Relaxed crystal structures

LaBiS3 (P21/m), relaxed in r2SCAN+rVV10:
{"group": "P2_1/m", "cell": {"a": 7.97, "b": 4.048, "c": 8.064, "beta": 93.27}, "sites": [["La", "2e", 0.1256, 0.25, 0.2798], ["Bi", "2e", 0.6529, 0.25, 0.1694], ["S", "2e", 0.1205, 0.25, 0.8942], ["S", "2e", 0.6108, 0.25, 0.8223], ["S", "2e", 0.8198, 0.25, 0.4729]]}

Li3LaBi2 (P-3m1), relaxed in r2SCAN+rVV10:
{"group": "P-3m1", "cell": {"a": 4.711, "c": 7.564}, "sites": [["Li", "1a", 0, 0, 0], ["Li", "2d", "1/3", "2/3", 0.1423], ["La", "1b", 0, 0, 0.5], ["Bi", "2d", "1/3", "2/3", 0.7565]]}

LaBiO3 (R3c), relaxed in r2SCAN+rVV10:
{"group": "R3c", "cell": {"a": 6.318, "c": 14.398}, "sites": [["La", "6a", 0, 0, 0], ["Bi", "6a", 0, 0, 0.2306], ["O", "18b", 0.0083, 0.2683, 0.1302]]}

LaBi2O4Cl (P4/mmm), relaxed in r2SCAN+rVV10:
{"group": "P4/mmm", "cell": {"a": 3.939, "c": 9.048}, "sites": [["La", "1a", 0, 0, 0], ["Bi", "2h", 0.5, 0.5, 0.2859], ["O", "4i", 0, 0.5, 0.1678], ["Cl", "1b", 0, 0, 0.5]]}

La2Bi2Ti3O12 (I4/mmm), relaxed in r2SCAN+rVV10:
{"group": "I4/mmm", "cell": {"a": 3.817, "c": 32.645}, "sites": [["La", "4e", 0, 0, 0.4341], ["Bi", "4e", 0, 0, 0.2885], ["Ti", "2a", 0, 0, 0], ["Ti", "4e", 0, 0, 0.1297], ["O", "4c", 0, 0.5, 0], ["O", "4d", 0, 0.5, 0.25], ["O", "4e", 0, 0, 0.0591], ["O", "4e", 0, 0, 0.1837], ["O", "8g", 0, 0.5, 0.1168]]}

Sr2LaBiO6 (P21/c), relaxed in r2SCAN+rVV10:
{"group": "P2_1/c", "cell": {"a": 5.964, "b": 6.168, "c": 10.401, "beta": 124.7}, "sites": [["Sr", "4e", 0.263, 0.05, 0.7485], ["La", "2a", 0, 0, 0], ["Bi", "2d", 0.5, 0, 0.5], ["O", "4e", 0.1594, 0.047, 0.2674], ["O", "4e", 0.2676, 0.6878, 0.0525], ["O", "4e", 0.3807, 0.2178, 0.0625]]}
